Relaxed structures: Si0.09375Ge0.90625/ZnS0.6875Se0.125Te0.1875 on GaAs(110)

Each layer is strained to the substrate's lattice, and an alloy is one quasirandom cell.

Bulk ZnS0.6875Se0.125Te0.1875, strained in its (110) plane (11 S, 2 Se, 3 Te and 16 Zn atoms), relaxed in r2SCAN+rVV10:
32
Lattice="7.9917 0 0 0 11.302 0 0 0 7.7347" pbc="T T T"
Zn 0 5.504 0.921
S 2.008 4.236 0.958
S 5.983 4.232 0.956
Zn 3.993 5.558 0.961
S 2.005 9.919 0.951
S 5.984 9.917 0.954
Zn 0.015 11.24 0.963
Zn 3.979 11.245 0.96
Zn 5.994 2.717 2.734
Zn 2.065 8.418 2.73
Zn 5.925 8.406 2.746
S 0.019 1.454 2.803
S 3.978 1.452 2.808
Zn 2 2.803 2.814
S 3.981 7.041 2.812
Se 0.013 7.051 2.824
Zn 0.002 0.262 4.829
Zn 3.993 0.271 4.841
Se 2.012 4.234 4.843
Te 5.983 4.236 4.837
Zn 3.914 5.813 4.838
Te 2.004 9.919 4.842
Te 5.987 9.925 4.844
Zn 0.088 5.761 4.91
S 0.017 1.454 6.858
S 3.978 1.451 6.864
Zn 5.984 2.707 6.926
Zn 2.01 2.788 6.853
S 0.014 7.047 6.868
S 3.981 7.048 6.855
Zn 1.999 8.367 6.93
Zn 5.991 8.356 6.92

A superlattice of the two layers (58 Ge, 22 S, 4 Se, 6 Si, 6 Te and 32 Zn atoms), relaxed in r2SCAN:
128
Lattice="7.9917 0 0 0 11.302 0 0 0 31.3604" pbc="T T T"
Si 0 0.1 1.04
Ge 1.989 4.29 0.975
Ge 5.996 4.278 0.991
Ge 1.938 9.974 0.979
Ge 6.048 9.967 0.963
Ge 3.99 0.021 1.053
Ge 3.994 5.685 1.083
Ge 7.987 5.69 1.086
Si 7.99 1.555 2.936
Ge 3.999 1.581 2.959
Ge 1.964 2.959 3.019
Ge 6.029 2.966 3.036
Ge 7.99 7.25 2.985
Ge 3.995 7.26 2.971
Ge 1.991 8.671 3.031
Ge 5.999 8.68 3.034
Ge 0.008 0.187 4.936
Ge 3.99 0.166 4.965
Ge 1.992 4.359 5.029
Ge 6.001 4.384 5.015
Ge 0.005 5.795 4.963
Ge 3.992 5.795 4.955
Ge 1.994 10.059 5.019
Ge 6 10.073 5.025
Ge 0.004 7.221 6.949
Ge 0.032 1.578 6.975
Ge 3.968 1.601 6.952
Si 1.995 2.98 6.995
Ge 6.001 2.974 6.999
Ge 3.999 7.23 6.954
Ge 1.991 8.643 7
Ge 6.007 8.644 6.998
Ge 3.995 0.16 8.931
Ge 0.008 5.795 8.929
Ge 3.996 5.792 8.935
Si 0.009 0.186 8.953
Ge 1.998 4.368 8.954
Ge 6.001 4.389 8.979
Ge 1.969 10.08 8.977
Ge 6.031 10.086 8.974
Si 0.007 1.547 10.885
Ge 3.999 1.565 10.921
Ge 0.01 7.212 10.913
Ge 3.998 7.219 10.913
Ge 1.999 8.631 10.947
Ge 1.971 2.947 10.96
Ge 6.03 2.943 10.951
Ge 6.004 8.635 10.954
Ge 0.014 0.199 12.873
Ge 3.992 0.172 12.918
Ge 6.01 4.399 12.927
Ge 0.015 5.815 12.907
Ge 3.995 5.799 12.902
Ge 1.996 10.061 12.93
Ge 6.006 10.078 12.939
Ge 1.995 4.365 12.978
Ge 5.997 2.844 14.822
Ge 2.001 8.51 14.831
Ge 6.003 8.524 14.838
Si 2.005 2.883 14.89
Ge 0.048 1.472 14.965
Ge 3.958 1.478 14.978
Ge 0.002 7.095 14.978
Ge 4.006 7.098 14.972
Zn 7.981 5.467 16.748
S 2.01 4.082 16.794
S 5.988 4.1 16.815
Zn 4.013 5.531 16.801
S 2.016 9.789 16.816
S 5.987 9.795 16.832
Zn 0.021 11.202 16.805
Zn 3.987 11.216 16.809
Zn 6.001 2.549 18.595
Zn 2.07 8.247 18.584
Zn 5.927 8.221 18.597
S 0.023 1.307 18.737
S 3.985 1.308 18.747
Zn 2.005 2.62 18.697
Se 0.022 6.89 18.745
S 3.979 6.881 18.748
Zn 0.001 0.107 20.743
Se 2.009 4.087 20.702
Te 5.985 4.088 20.692
Te 2.005 9.772 20.69
Te 5.988 9.77 20.69
Zn 3.997 0.114 20.755
Zn 0.086 5.609 20.819
Zn 3.913 5.653 20.754
Zn 2.004 2.645 22.713
S 3.974 6.906 22.747
S 0.013 1.309 22.754
S 3.974 1.309 22.756
Zn 5.98 2.564 22.786
S 0.009 6.909 22.758
Zn 1.993 8.228 22.785
Zn 5.984 8.214 22.775
S 1.996 4.096 24.547
S 5.975 4.091 24.55
Zn 7.981 5.367 24.539
S 2.002 9.774 24.543
S 5.979 9.773 24.542
Zn 3.982 5.415 24.58
Zn 0.011 11.093 24.586
Zn 3.976 11.099 24.578
Zn 5.988 2.574 26.322
Zn 2.059 8.272 26.319
Zn 5.917 8.258 26.325
S 0.009 1.305 26.43
S 3.972 1.312 26.412
Zn 1.989 2.651 26.386
Se 0.006 6.908 26.445
S 3.974 6.895 26.428
Zn 3.984 0.113 28.433
Zn 7.984 0.071 28.44
Se 2.009 4.079 28.402
Te 5.981 4.075 28.428
Zn 3.91 5.643 28.446
Te 2.004 9.769 28.426
Te 5.969 9.773 28.419
Zn 0.086 5.583 28.513
S 3.974 1.358 30.441
S 0.013 6.951 30.447
S 3.974 6.966 30.442
S 0.008 1.332 30.501
Zn 2.015 2.764 30.504
Zn 5.968 2.663 30.607
Zn 1.983 8.329 30.608
Zn 5.999 8.312 30.585
